Relaxed point defects in ZnO (F-43m)

Each is one defect in a periodic cell, named by the atoms that it adds and removes. Nearby atoms may have rearranged, and its site needn't be the most stable one. Unless it was free, the lattice is the bulk crystal's, which may come from another functional.

One Zn vacancy (O36Zn35, net moment 1.6 μB), relaxed in r2SCAN+rVV10:
71
Lattice="0 -4.5388 9.0777 9.0777 0 4.5388 -13.6165 13.6165 -13.6165" pbc="T T T"
O -10.211 10.211 -10.211
Zn -9.077 9.077 -9.077
Zn -11.335 11.35 -9.072
O -7.943 10.21 -7.955
O -12.47 10.223 -7.944
O -5.762 12.392 -7.845
Zn -11.374 9.078 -6.777
Zn -6.808 9.093 -6.803
Zn -4.537 11.373 -6.821
O -5.679 5.679 -5.679
O -7.949 7.943 -5.683
O -3.409 7.942 -5.657
O -10.199 10.223 -5.689
O -5.663 10.207 -5.658
Zn -4.546 4.546 -4.546
Zn -6.821 6.806 -4.542
Zn -2.276 6.809 -4.516
Zn -9.092 9.072 -4.543
Zn -4.538 9.079 -4.516
O -3.418 5.664 -3.401
O -10.205 7.927 -3.402
O -5.686 7.93 -3.41
O -1.133 7.955 -3.404
Zn -2.273 4.534 -2.266
Zn -9.072 6.796 -2.273
Zn -0.016 6.803 -2.269
Zn -6.788 9.081 -2.25
Zn -4.546 6.83 -2.242
O -1.231 1.231 -1.231
O -3.314 7.845 -1.224
O -3.421 3.413 -1.126
O -5.689 5.661 -1.146
O -1.129 5.658 -1.124
O -7.944 7.931 -1.145
Zn -2.25 2.249 -0.004
Zn -0.001 4.516 0.001
Zn -4.543 4.553 0.005
Zn -6.777 6.835 0
Zn -2.295 6.821 0.002
O -3.41 1.147 1.148
O -5.683 3.41 1.134
O -1.145 3.405 1.147
O 3.413 3.401 1.121
O 1.136 5.657 1.13
O 1.232 1.224 1.224
O -3.402 5.666 1.151
Zn -2.242 0.007 2.247
Zn 2.257 -0.002 2.244
Zn 0 2.238 2.243
Zn -4.542 2.282 2.272
Zn 4.544 2.266 2.265
Zn -2.273 4.533 2.282
Zn 2.269 4.516 2.263
O 1.151 -1.137 3.412
O 3.42 1.124 3.41
O -1.146 1.15 3.417
O 1.123 3.404 3.406
Zn 0.005 0.004 4.525
Zn 4.562 -0.001 4.537
Zn 2.275 2.269 4.523
O -1.126 -1.118 5.665
O 3.42 -1.13 5.674
O 1.134 1.144 5.668
Zn -0.004 -2.289 6.829
Zn 4.561 -2.263 6.807
Zn 2.272 0.004 6.796
O 1.148 -1.129 7.931
O 5.677 -1.121 7.952
Zn 2.247 -2.296 9.071
Zn 6.812 -2.265 9.083
O 5.665 -3.413 10.195
